Relaxed structures from a DFT study of V on Si's site at the Si core of the basal 30° Shockley partial in SiC (P63mc)

They can include metastable forms and reference structures, such as a clean host or a free molecule. Learned potentials proposed many of the starting structures, and made any amorphous part.

The defect in the perfect supercell (C448Si447V, charge +1), relaxed in r2SCAN:
896
Lattice="18.6574 -20.1532 -1.5388 18.6574 20.1532 1.5388 0 0 12.3107" pbc="T T T"
Si 17.755 -17.634 0.021
C 17.768 -15.745 0
Si 15.987 -15.114 0
Si 21.326 -15.114 0.003
C 15.992 -13.229 0
C 21.323 -13.23 -0.001
Si 14.214 -12.595 0
Si 19.546 -12.596 0
Si 24.878 -12.595 0
C 14.216 -10.703 0
C 19.546 -10.704 0
C 24.877 -10.702 0
Si 10.661 -10.078 0
Si 15.992 -10.077 0
Si 21.323 -10.077 0
Si 26.654 -10.078 0
C 10.662 -8.189 0
C 15.992 -8.19 0
C 21.322 -8.19 0
C 26.653 -8.189 0
Si 7.109 -7.559 0
Si 12.439 -7.558 0
Si 17.769 -7.558 0
Si 23.099 -7.558 0
Si 28.429 -7.559 0
C 7.109 -5.664 0
C 12.439 -5.664 0
C 17.769 -5.664 0
C 23.099 -5.664 0
C 28.429 -5.664 0
Si 5.334 -5.042 0
Si 10.663 -5.04 0
Si 15.993 -5.04 0
Si 21.322 -5.04 0
Si 26.651 -5.04 0
Si 31.981 -5.042 0
C 5.333 -3.152 0
C 10.662 -3.151 0
C 15.992 -3.151 0
C 21.322 -3.151 0
C 26.652 -3.151 0
C 31.983 -3.151 0
Si 3.561 -2.524 0
Si 8.888 -2.52 0
Si 14.216 -2.52 0
Si 19.546 -2.52 0
Si 24.875 -2.52 0
Si 30.202 -2.521 0
C 3.561 -0.627 0
C 8.886 -0.625 0
C 14.216 -0.625 0
C 19.546 -0.625 0
C 24.875 -0.625 0
C 30.205 -0.626 0
C 35.489 -0.639 0
Si 5.346 0 0
Si 10.665 -0.001 0
Si 15.993 -0.002 0
Si 21.322 -0.001 0
Si 26.65 -0.001 0
Si 31.976 0.001 0
C 18.657 -18.265 1.544
Si 20.438 -17.631 1.544
C 15.102 -15.739 1.54
C 20.435 -15.741 1.539
Si 18.659 -15.114 1.541
C 13.326 -13.227 1.539
C 18.657 -13.229 1.538
C 23.988 -13.227 1.539
Si 16.88 -12.595 1.539
Si 22.213 -12.595 1.539
C 11.55 -10.702 1.539
C 16.881 -10.703 1.539
C 22.211 -10.703 1.539
Si 13.326 -10.077 1.539
Si 18.657 -10.077 1.539
Si 23.988 -10.077 1.539
C 7.996 -8.189 1.539
C 13.327 -8.19 1.539
C 18.657 -8.19 1.539
C 23.988 -8.19 1.539
C 29.318 -8.189 1.539
Si 9.774 -7.559 1.539
Si 15.104 -7.558 1.539
Si 20.434 -7.558 1.539
Si 25.764 -7.558 1.539
C 9.774 -5.664 1.539
C 15.104 -5.664 1.539
C 20.434 -5.664 1.539
C 25.764 -5.664 1.539
C 31.095 -5.663 1.539
Si 7.998 -5.041 1.539
Si 13.328 -5.04 1.539
Si 18.657 -5.04 1.539
Si 23.987 -5.04 1.539
Si 29.316 -5.041 1.539
C 7.998 -3.151 1.539
C 13.327 -3.151 1.539
C 18.657 -3.151 1.539
C 23.987 -3.151 1.539
C 29.317 -3.151 1.539
Si 6.224 -2.521 1.54
Si 11.552 -2.52 1.539
Si 16.881 -2.52 1.539
Si 22.21 -2.52 1.539
Si 27.539 -2.52 1.539
Si 32.865 -2.523 1.54
C 6.223 -0.625 1.54
C 11.551 -0.625 1.539
C 16.881 -0.625 1.539
C 22.21 -0.625 1.539
C 27.54 -0.625 1.539
C 32.866 -0.626 1.541
Si 2.698 0.009 1.541
Si 8.003 -0.001 1.539
Si 13.329 -0.001 1.539
Si 18.657 -0.001 1.539
Si 23.986 -0.001 1.539
Si 29.314 -0.001 1.539
C 2.671 1.888 1.542
C 7.998 1.887 1.539
C 13.328 1.887 1.539
C 18.657 1.887 1.539
C 23.987 1.887 1.539
C 29.317 1.887 1.539
C 34.644 1.888 1.541
Si 4.454 2.524 1.541
Si 9.777 2.519 1.539
Si 15.105 2.518 1.539
Si 20.434 2.518 1.539
Si 25.763 2.519 1.539
Si 31.09 2.52 1.54
C 4.444 4.414 1.539
C 9.774 4.413 1.539
C 15.104 4.413 1.539
C 20.434 4.413 1.539
C 25.764 4.413 1.539
C 31.094 4.413 1.539
Si 7.999 5.038 1.539
Si 13.328 5.037 1.539
Si 18.657 5.036 1.539
Si 23.987 5.037 1.539
Si 29.316 5.038 1.539
C 7.997 6.926 1.539
C 13.327 6.926 1.539
C 18.657 6.926 1.539
C 23.988 6.926 1.539
C 29.318 6.926 1.539
Si 11.55 7.557 1.539
Si 16.881 7.555 1.539
Si 22.211 7.556 1.539
Si 27.541 7.557 1.539
C 11.55 9.451 1.539
C 16.88 9.452 1.539
C 22.211 9.452 1.539
C 27.542 9.452 1.539
Si 13.326 10.074 1.539
Si 18.657 10.072 1.539
Si 23.988 10.074 1.539
C 13.326 11.964 1.539
C 18.657 11.964 1.539
C 23.988 11.964 1.539
Si 15.102 12.591 1.539
Si 20.435 12.59 1.539
C 15.103 14.489 1.539
C 20.435 14.49 1.539
Si 18.658 15.1 1.539
C 18.657 17.007 1.539
Si 16.869 17.606 1.539
V 18.657 20.112 1.539
C 0.913 -0.639 1.581
Si 34.63 0.009 1.564
Si 17.764 -17.628 3.084
C 17.768 -15.739 3.078
Si 15.989 -15.112 3.079
Si 21.326 -15.114 3.079
C 15.992 -13.227 3.078
C 21.323 -13.228 3.077
Si 14.213 -12.594 3.078
Si 19.546 -12.595 3.078
Si 24.878 -12.595 3.078
C 14.215 -10.702 3.078
C 19.546 -10.703 3.077
C 24.876 -10.702 3.078
Si 10.661 -10.078 3.078
Si 15.992 -10.077 3.078
Si 21.323 -10.077 3.078
Si 26.654 -10.078 3.078
C 10.662 -8.189 3.078
C 15.992 -8.19 3.078
C 21.323 -8.19 3.078
C 26.653 -8.189 3.078
Si 7.109 -7.559 3.078
Si 12.439 -7.558 3.078
Si 17.769 -7.558 3.078
Si 23.099 -7.558 3.078
Si 28.429 -7.559 3.078
C 7.108 -5.664 3.078
C 12.439 -5.664 3.078
C 17.769 -5.664 3.078
C 23.099 -5.664 3.078
C 28.429 -5.664 3.078
Si 5.334 -5.042 3.078
Si 10.663 -5.04 3.078
Si 15.993 -5.04 3.078
Si 21.322 -5.04 3.078
Si 26.651 -5.04 3.078
Si 31.981 -5.042 3.078
C 5.332 -3.151 3.078
C 10.662 -3.151 3.078
C 15.992 -3.151 3.078
C 21.322 -3.151 3.078
C 26.652 -3.151 3.078
C 31.982 -3.151 3.078
Si 3.56 -2.523 3.081
Si 8.888 -2.52 3.078
Si 14.216 -2.52 3.078
Si 19.546 -2.52 3.078
Si 24.875 -2.52 3.078
Si 30.203 -2.521 3.078
C 3.56 -0.626 3.081
C 8.886 -0.625 3.078
C 14.216 -0.625 3.078
C 19.546 -0.625 3.078
C 24.875 -0.625 3.078
C 30.204 -0.626 3.078
C 35.534 -0.627 3.082
Si 5.342 0.001 3.079
Si 10.665 -0.001 3.078
Si 15.993 -0.002 3.078
Si 21.322 -0.001 3.078
Si 26.65 -0.001 3.078
Si 31.975 0.001 3.083
Si 37.301 0.009 3.103
C 5.334 1.888 3.079
C 10.663 1.887 3.078
C 15.992 1.887 3.078
C 21.322 1.887 3.078
C 26.652 1.887 3.078
C 31.981 1.888 3.079
Si 7.114 2.52 3.079
Si 12.441 2.519 3.078
Si 17.769 2.518 3.078
Si 23.098 2.518 3.078
Si 28.427 2.519 3.078
Si 33.751 2.524 3.084
C 7.109 4.413 3.078
C 12.439 4.413 3.078
C 17.769 4.413 3.078
C 23.099 4.413 3.078
C 28.429 4.413 3.078
Si 5.334 5.04 3.079
Si 10.663 5.037 3.078
Si 15.993 5.036 3.078
Si 21.322 5.036 3.078
Si 26.651 5.037 3.078
Si 31.98 5.04 3.078
C 10.662 6.926 3.078
C 15.992 6.926 3.078
C 21.323 6.926 3.078
C 26.653 6.926 3.078
Si 8.886 7.557 3.078
Si 14.215 7.556 3.078
Si 19.546 7.555 3.078
Si 24.876 7.556 3.078
Si 30.205 7.558 3.078
C 8.884 9.451 3.078
C 14.215 9.451 3.078
C 19.546 9.452 3.078
C 24.877 9.452 3.078
Si 10.661 10.075 3.078
Si 15.992 10.073 3.078
Si 21.323 10.073 3.078
Si 26.654 10.075 3.078
C 15.992 11.964 3.078
C 21.323 11.964 3.078
Si 12.437 12.593 3.078
Si 17.768 12.59 3.078
Si 23.101 12.592 3.078
C 17.768 14.49 3.078
C 23.101 14.49 3.078
Si 15.989 15.106 3.079
Si 21.326 15.106 3.079
C 15.99 17.002 3.08
C 21.326 17.002 3.078
Si 19.552 17.606 3.087
Si 18.652 -20.151 4.617
C 18.657 -18.265 4.616
Si 20.436 -17.631 4.616
C 15.102 -15.739 4.617
C 20.434 -15.74 4.616
Si 18.658 -15.112 4.616
C 13.326 -13.227 4.617
C 18.657 -13.227 4.616
C 23.988 -13.228 4.616
Si 16.88 -12.594 4.617
Si 22.212 -12.595 4.616
C 11.55 -10.702 4.617
C 16.88 -10.702 4.617
C 22.211 -10.702 4.617
Si 13.326 -10.077 4.617
Si 18.657 -10.077 4.617
Si 23.988 -10.077 4.617
C 7.996 -8.189 4.617
C 13.327 -8.189 4.617
C 18.658 -8.19 4.617
C 23.988 -8.19 4.617
C 29.318 -8.189 4.617
Si 9.774 -7.559 4.617
Si 15.104 -7.558 4.617
Si 20.434 -7.558 4.617
Si 25.764 -7.558 4.617
C 9.774 -5.664 4.617
C 15.104 -5.664 4.617
C 20.434 -5.664 4.617
C 25.764 -5.664 4.617
C 31.095 -5.664 4.617
Si 7.998 -5.041 4.617
Si 13.328 -5.04 4.617
Si 18.657 -5.04 4.617
Si 23.987 -5.04 4.617
Si 29.316 -5.041 4.617
C 7.997 -3.151 4.617
C 13.328 -3.151 4.617
C 18.657 -3.151 4.617
C 23.987 -3.151 4.617
C 29.317 -3.151 4.617
Si 6.223 -2.521 4.617
Si 11.552 -2.52 4.617
Si 16.881 -2.52 4.617
Si 22.21 -2.52 4.617
Si 27.539 -2.52 4.617
Si 32.868 -2.522 4.617
C 0.89 -0.626 4.621
C 6.222 -0.626 4.618
C 11.551 -0.625 4.617
C 16.881 -0.625 4.617
C 22.21 -0.625 4.617
C 27.54 -0.626 4.617
C 32.869 -0.625 4.617
Si 2.67 0.001 4.619
Si 8.001 -0.001 4.617
Si 13.329 -0.002 4.617
Si 18.657 -0.001 4.617
Si 23.986 -0.001 4.617
Si 29.314 -0.001 4.617
Si 34.64 0.001 4.624
C 2.666 1.887 4.617
C 7.998 1.887 4.617
C 13.328 1.887 4.617
C 18.657 1.887 4.617
C 23.987 1.887 4.617
C 29.316 1.887 4.617
C 34.647 1.888 4.617
Si 4.447 2.521 4.617
Si 9.776 2.519 4.617
Si 15.105 2.518 4.617
Si 20.434 2.518 4.617
Si 25.763 2.519 4.617
Si 31.09 2.521 4.618
C 4.443 4.413 4.617
C 9.774 4.413 4.617
C 15.104 4.413 4.617
C 20.434 4.413 4.617
C 25.764 4.413 4.617
C 31.094 4.414 4.617
Si 7.999 5.038 4.617
Si 13.328 5.037 4.617
Si 18.657 5.036 4.617
Si 23.987 5.037 4.617
Si 29.316 5.038 4.617
C 7.996 6.926 4.617
C 13.327 6.926 4.617
C 18.657 6.926 4.617
C 23.988 6.926 4.617
C 29.318 6.926 4.617
Si 11.55 7.557 4.617
Si 16.881 7.556 4.617
Si 22.211 7.556 4.617
Si 27.541 7.557 4.617
C 11.55 9.451 4.617
C 16.88 9.452 4.617
C 22.211 9.452 4.617
C 27.542 9.452 4.617
Si 13.326 10.074 4.617
Si 18.657 10.073 4.617
Si 23.988 10.074 4.617
C 13.326 11.964 4.617
C 18.657 11.964 4.617
C 23.989 11.964 4.617
Si 15.102 12.592 4.617
Si 20.435 12.591 4.617
C 15.102 14.49 4.617
C 20.434 14.489 4.617
Si 18.657 15.105 4.618
C 18.656 17.002 4.619
Si 16.877 17.629 4.621
Si 17.764 -17.628 6.149
C 17.768 -15.739 6.155
Si 15.989 -15.112 6.154
Si 21.326 -15.114 6.154
C 15.992 -13.227 6.155
C 21.323 -13.228 6.155
Si 14.213 -12.594 6.155
Si 19.546 -12.595 6.155
Si 24.878 -12.595 6.155
C 14.215 -10.702 6.155
C 19.546 -10.703 6.156
C 24.876 -10.702 6.155
Si 10.661 -10.078 6.155
Si 15.992 -10.077 6.155
Si 21.323 -10.077 6.155
Si 26.654 -10.078 6.155
C 10.662 -8.189 6.155
C 15.992 -8.19 6.156
C 21.323 -8.19 6.155
C 26.653 -8.189 6.155
Si 7.109 -7.559 6.155
Si 12.439 -7.558 6.155
Si 17.769 -7.558 6.155
Si 23.099 -7.558 6.155
Si 28.429 -7.559 6.155
C 7.108 -5.664 6.155
C 12.439 -5.664 6.156
C 17.769 -5.664 6.155
C 23.099 -5.664 6.155
C 28.429 -5.664 6.155
Si 5.333 -5.042 6.155
Si 10.663 -5.04 6.155
Si 15.993 -5.04 6.155
Si 21.322 -5.04 6.155
Si 26.651 -5.04 6.156
Si 31.981 -5.042 6.155
C 5.332 -3.151 6.155
C 10.662 -3.151 6.156
C 15.992 -3.151 6.155
C 21.322 -3.151 6.155
C 26.652 -3.151 6.155
C 31.983 -3.151 6.155
Si 3.558 -2.522 6.155
Si 8.888 -2.521 6.155
Si 14.216 -2.52 6.155
Si 19.546 -2.52 6.155
Si 24.875 -2.52 6.155
Si 30.203 -2.521 6.155
C 3.555 -0.626 6.155
C 8.886 -0.626 6.155
C 14.216 -0.625 6.155
C 19.546 -0.625 6.155
C 24.875 -0.625 6.155
C 30.204 -0.625 6.155
C 35.537 -0.625 6.155
Si 5.335 -0.001 6.155
Si 10.665 -0.001 6.155
Si 15.993 -0.002 6.155
Si 21.322 -0.001 6.155
Si 26.65 -0.001 6.155
Si 31.977 0 6.155
C 5.332 1.887 6.155
C 10.663 1.887 6.155
C 15.992 1.887 6.155
C 21.322 1.887 6.155
C 26.652 1.887 6.155
C 31.981 1.888 6.155
Si 7.112 2.52 6.155
Si 12.441 2.519 6.155
Si 17.769 2.518 6.155
Si 23.098 2.518 6.155
Si 28.426 2.519 6.155
Si 33.755 2.522 6.155
C 7.108 4.413 6.155
C 12.439 4.413 6.155
C 17.769 4.413 6.155
C 23.099 4.413 6.155
C 28.429 4.413 6.155
Si 5.334 5.039 6.155
Si 10.663 5.037 6.155
Si 15.993 5.036 6.155
Si 21.322 5.036 6.155
Si 26.651 5.037 6.155
Si 31.981 5.04 6.155
C 10.662 6.926 6.155
C 15.992 6.926 6.155
C 21.323 6.926 6.155
C 26.653 6.926 6.155
Si 8.886 7.557 6.155
Si 14.215 7.556 6.155
Si 19.546 7.556 6.155
Si 24.876 7.556 6.155
Si 30.205 7.558 6.155
C 8.884 9.451 6.155
C 14.215 9.452 6.155
C 19.546 9.452 6.155
C 24.877 9.452 6.155
Si 10.661 10.075 6.155
Si 15.992 10.073 6.155
Si 21.323 10.073 6.155
Si 26.654 10.075 6.155
C 15.992 11.964 6.155
C 21.323 11.964 6.155
Si 12.437 12.593 6.156
Si 17.768 12.591 6.156
Si 23.101 12.593 6.156
C 17.768 14.49 6.156
C 23.1 14.49 6.155
Si 15.99 15.11 6.156
Si 21.325 15.11 6.156
C 15.991 17.002 6.156
C 21.323 17.003 6.155
Si 19.548 17.63 6.159
C 18.657 -18.265 7.689
Si 20.438 -17.631 7.689
C 15.102 -15.739 7.693
C 20.435 -15.741 7.694
Si 18.659 -15.114 7.691
C 13.326 -13.227 7.694
C 18.657 -13.229 7.695
C 23.988 -13.227 7.694
Si 16.88 -12.595 7.694
Si 22.213 -12.595 7.694
C 11.55 -10.702 7.694
C 16.881 -10.703 7.694
C 22.211 -10.703 7.694
Si 13.326 -10.077 7.694
Si 18.657 -10.077 7.694
Si 23.988 -10.077 7.694
C 7.996 -8.189 7.694
C 13.327 -8.19 7.694
C 18.657 -8.19 7.694
C 23.988 -8.19 7.694
C 29.318 -8.189 7.694
Si 9.774 -7.559 7.694
Si 15.104 -7.558 7.694
Si 20.434 -7.558 7.694
Si 25.764 -7.558 7.694
C 9.774 -5.664 7.694
C 15.104 -5.664 7.694
C 20.434 -5.664 7.694
C 25.764 -5.664 7.694
C 31.095 -5.664 7.694
Si 7.998 -5.041 7.694
Si 13.328 -5.04 7.694
Si 18.657 -5.04 7.694
Si 23.987 -5.04 7.694
Si 29.316 -5.041 7.694
C 7.997 -3.151 7.694
C 13.328 -3.151 7.694
C 18.657 -3.151 7.694
C 23.987 -3.151 7.694
C 29.317 -3.151 7.694
Si 6.223 -2.521 7.693
Si 11.552 -2.52 7.694
Si 16.881 -2.52 7.694
Si 22.21 -2.52 7.694
Si 27.539 -2.52 7.694
Si 32.868 -2.522 7.693
C 0.89 -0.626 7.69
C 6.222 -0.626 7.693
C 11.551 -0.625 7.694
C 16.881 -0.625 7.694
C 22.21 -0.625 7.694
C 27.54 -0.626 7.694
C 32.869 -0.625 7.693
Si 2.67 0.001 7.691
Si 8.001 -0.001 7.694
Si 13.329 -0.002 7.694
Si 18.657 -0.001 7.694
Si 23.986 -0.001 7.694
Si 29.314 -0.001 7.693
Si 34.64 0.001 7.687
C 2.666 1.887 7.694
C 7.998 1.887 7.694
C 13.328 1.887 7.694
C 18.657 1.887 7.694
C 23.987 1.887 7.694
C 29.316 1.887 7.694
C 34.647 1.888 7.693
Si 4.447 2.521 7.693
Si 9.776 2.519 7.694
Si 15.105 2.518 7.694
Si 20.434 2.518 7.694
Si 25.763 2.519 7.694
Si 31.09 2.521 7.693
C 4.443 4.413 7.694
C 9.774 4.413 7.694
C 15.104 4.413 7.694
C 20.434 4.413 7.694
C 25.764 4.413 7.694
C 31.094 4.414 7.694
Si 7.999 5.038 7.694
Si 13.328 5.037 7.694
Si 18.657 5.036 7.694
Si 23.987 5.037 7.694
Si 29.316 5.038 7.694
C 7.996 6.926 7.694
C 13.327 6.926 7.694
C 18.657 6.926 7.694
C 23.988 6.926 7.694
C 29.318 6.926 7.694
Si 11.55 7.557 7.694
Si 16.881 7.556 7.694
Si 22.211 7.556 7.694
Si 27.541 7.557 7.694
C 11.55 9.451 7.694
C 16.881 9.452 7.694
C 22.211 9.452 7.694
C 27.542 9.452 7.694
Si 13.326 10.074 7.694
Si 18.657 10.073 7.694
Si 23.988 10.074 7.694
C 13.326 11.964 7.694
C 18.657 11.964 7.694
C 23.988 11.964 7.694
Si 15.102 12.592 7.694
Si 20.435 12.592 7.694
C 15.103 14.489 7.694
C 20.434 14.49 7.694
Si 18.658 15.11 7.694
C 18.657 17.002 7.694
Si 16.879 17.631 7.694
Si 17.755 -17.634 9.212
C 17.768 -15.745 9.233
Si 15.987 -15.114 9.233
Si 21.326 -15.114 9.23
C 15.992 -13.229 9.233
C 21.323 -13.23 9.234
Si 14.214 -12.595 9.233
Si 19.546 -12.596 9.233
Si 24.878 -12.595 9.233
C 14.216 -10.703 9.233
C 19.546 -10.704 9.233
C 24.876 -10.702 9.233
Si 10.661 -10.078 9.233
Si 15.992 -10.077 9.233
Si 21.323 -10.077 9.233
Si 26.654 -10.078 9.233
C 10.662 -8.189 9.233
C 15.992 -8.19 9.233
C 21.322 -8.19 9.233
C 26.653 -8.189 9.233
Si 7.109 -7.559 9.233
Si 12.439 -7.558 9.233
Si 17.769 -7.558 9.233
Si 23.099 -7.558 9.233
Si 28.429 -7.559 9.233
C 7.108 -5.664 9.233
C 12.439 -5.664 9.233
C 17.769 -5.664 9.233
C 23.099 -5.664 9.233
C 28.43 -5.664 9.233
Si 5.334 -5.042 9.232
Si 10.663 -5.04 9.233
Si 15.993 -5.04 9.233
Si 21.322 -5.04 9.233
Si 26.651 -5.04 9.233
Si 31.981 -5.042 9.233
C 5.332 -3.151 9.233
C 10.662 -3.151 9.233
C 15.992 -3.151 9.233
C 21.322 -3.151 9.233
C 26.652 -3.151 9.233
C 31.982 -3.151 9.233
Si 3.56 -2.523 9.23
Si 8.888 -2.52 9.233
Si 14.216 -2.52 9.233
Si 19.546 -2.52 9.233
Si 24.875 -2.52 9.233
Si 30.203 -2.521 9.233
C 3.559 -0.626 9.23
C 8.886 -0.625 9.233
C 14.216 -0.625 9.233
C 19.546 -0.625 9.233
C 24.875 -0.625 9.233
C 30.204 -0.626 9.233
C 35.534 -0.627 9.228
Si 5.342 0.001 9.231
Si 10.665 -0.001 9.233
Si 15.993 -0.002 9.233
Si 21.322 -0.001 9.233
Si 26.65 -0.001 9.233
Si 31.975 0.001 9.228
Si 37.3 0.009 9.207
C 5.334 1.888 9.232
C 10.663 1.887 9.233
C 15.992 1.887 9.233
C 21.322 1.887 9.233
C 26.652 1.887 9.233
C 31.981 1.888 9.232
Si 7.114 2.52 9.232
Si 12.441 2.519 9.233
Si 17.769 2.518 9.233
Si 23.098 2.518 9.233
Si 28.427 2.519 9.233
Si 33.751 2.524 9.226
C 7.109 4.413 9.233
C 12.439 4.413 9.233
C 17.769 4.413 9.233
C 23.099 4.413 9.233
C 28.429 4.413 9.233
Si 5.334 5.04 9.232
Si 10.663 5.037 9.233
Si 15.993 5.036 9.233
Si 21.322 5.036 9.233
Si 26.651 5.037 9.233
Si 31.98 5.04 9.233
C 10.662 6.926 9.233
C 15.992 6.926 9.233
C 21.323 6.926 9.233
C 26.653 6.926 9.233
Si 8.886 7.557 9.233
Si 14.215 7.556 9.233
Si 19.546 7.556 9.233
Si 24.876 7.556 9.233
Si 30.205 7.558 9.233
C 8.884 9.451 9.233
C 14.215 9.452 9.233
C 19.546 9.452 9.233
C 24.877 9.452 9.233
Si 10.661 10.075 9.233
Si 15.992 10.073 9.233
Si 21.323 10.073 9.233
Si 26.654 10.075 9.233
C 15.992 11.964 9.233
C 21.323 11.964 9.233
Si 12.437 12.593 9.233
Si 17.768 12.591 9.233
Si 23.101 12.593 9.233
C 17.768 14.49 9.232
C 23.1 14.49 9.233
Si 15.99 15.11 9.232
Si 21.325 15.11 9.232
C 15.991 17.002 9.232
C 21.323 17.003 9.233
Si 19.548 17.63 9.23
C 0.913 -0.639 10.73
Si 34.63 0.009 10.747
C 18.657 -18.263 10.772
Si 20.461 -17.634 10.772
C 15.102 -15.741 10.772
C 20.434 -15.745 10.772
Si 18.657 -15.117 10.772
C 13.326 -13.228 10.772
C 18.657 -13.232 10.772
C 23.989 -13.227 10.772
Si 16.88 -12.596 10.772
Si 22.213 -12.595 10.772
C 11.55 -10.702 10.772
C 16.881 -10.704 10.772
C 22.211 -10.703 10.772
Si 13.326 -10.078 10.772
Si 18.657 -10.077 10.772
Si 23.988 -10.077 10.772
C 7.996 -8.189 10.772
C 13.327 -8.19 10.772
C 18.657 -8.19 10.772
C 23.988 -8.19 10.772
C 29.318 -8.189 10.772
Si 9.774 -7.559 10.772
Si 15.104 -7.558 10.772
Si 20.434 -7.558 10.772
Si 25.764 -7.558 10.772
C 9.774 -5.664 10.772
C 15.104 -5.664 10.772
C 20.434 -5.664 10.772
C 25.764 -5.664 10.772
C 31.095 -5.663 10.772
Si 7.998 -5.041 10.772
Si 13.328 -5.04 10.772
Si 18.657 -5.04 10.772
Si 23.987 -5.04 10.772
Si 29.316 -5.041 10.772
C 7.998 -3.151 10.772
C 13.327 -3.151 10.772
C 18.657 -3.151 10.772
C 23.987 -3.151 10.772
C 29.317 -3.151 10.772
Si 6.224 -2.521 10.771
Si 11.552 -2.52 10.772
Si 16.881 -2.52 10.772
Si 22.21 -2.52 10.772
Si 27.539 -2.52 10.772
Si 32.865 -2.523 10.771
C 6.223 -0.625 10.771
C 11.551 -0.625 10.772
C 16.881 -0.625 10.772
C 22.21 -0.625 10.772
C 27.54 -0.625 10.772
C 32.866 -0.626 10.77
Si 2.698 0.009 10.77
Si 8.003 -0.001 10.771
Si 13.329 -0.001 10.772
Si 18.657 -0.001 10.772
Si 23.986 -0.001 10.772
Si 29.314 -0.001 10.772
C 2.671 1.888 10.769
C 7.998 1.887 10.772
C 13.328 1.887 10.772
C 18.657 1.887 10.772
C 23.987 1.887 10.772
C 29.317 1.887 10.772
C 34.644 1.888 10.769
Si 4.454 2.524 10.77
Si 9.777 2.519 10.772
Si 15.105 2.518 10.772
Si 20.434 2.518 10.772
Si 25.763 2.519 10.772
Si 31.09 2.52 10.771
C 4.444 4.414 10.772
C 9.774 4.413 10.772
C 15.104 4.413 10.772
C 20.434 4.413 10.772
C 25.764 4.413 10.772
C 31.094 4.413 10.772
Si 7.999 5.038 10.772
Si 13.328 5.037 10.772
Si 18.657 5.036 10.772
Si 23.987 5.037 10.772
Si 29.316 5.038 10.772
C 7.997 6.926 10.772
C 13.327 6.926 10.772
C 18.657 6.926 10.772
C 23.988 6.926 10.772
C 29.318 6.926 10.772
Si 11.55 7.557 10.772
Si 16.881 7.556 10.772
Si 22.211 7.556 10.772
Si 27.541 7.557 10.772
C 11.55 9.451 10.772
C 16.88 9.452 10.772
C 22.211 9.452 10.772
C 27.542 9.452 10.772
Si 13.326 10.074 10.772
Si 18.657 10.073 10.772
Si 23.988 10.074 10.772
C 13.326 11.964 10.772
C 18.657 11.964 10.772
C 23.989 11.964 10.772
Si 15.102 12.592 10.771
Si 20.435 12.591 10.771
C 15.102 14.49 10.771
C 20.434 14.49 10.772
Si 18.657 15.105 10.77
C 18.656 17.002 10.77
Si 16.877 17.629 10.768
C 5.334 1.888 12.311
C 10.663 1.887 12.311
C 15.992 1.887 12.311
C 21.322 1.887 12.311
C 26.652 1.887 12.311
C 31.982 1.887 12.311
Si 7.115 2.52 12.311
Si 12.441 2.519 12.311
Si 17.769 2.518 12.311
Si 23.098 2.518 12.311
Si 28.427 2.519 12.311
Si 33.752 2.522 12.311
C 7.109 4.414 12.311
C 12.439 4.413 12.311
C 17.769 4.413 12.311
C 23.099 4.413 12.311
C 28.429 4.413 12.311
Si 5.335 5.04 12.311
Si 10.663 5.037 12.311
Si 15.993 5.036 12.311
Si 21.322 5.036 12.311
Si 26.651 5.037 12.311
Si 31.98 5.039 12.311
C 10.662 6.926 12.311
C 15.992 6.926 12.311
C 21.323 6.926 12.311
C 26.653 6.926 12.311
Si 8.886 7.557 12.311
Si 14.215 7.556 12.311
Si 19.546 7.555 12.311
Si 24.876 7.556 12.311
Si 30.206 7.557 12.311
C 8.884 9.451 12.311
C 14.215 9.451 12.311
C 19.546 9.452 12.311
C 24.877 9.452 12.311
Si 10.661 10.075 12.311
Si 15.992 10.073 12.311
Si 21.323 10.073 12.311
Si 26.654 10.075 12.311
C 15.992 11.964 12.311
C 21.323 11.964 12.311
Si 12.437 12.593 12.311
Si 17.768 12.59 12.31
Si 23.101 12.592 12.31
C 17.768 14.49 12.31
C 23.101 14.49 12.311
Si 15.989 15.106 12.31
Si 21.326 15.106 12.31
C 15.99 17.002 12.308
C 21.326 17.002 12.311
Si 19.552 17.606 12.302
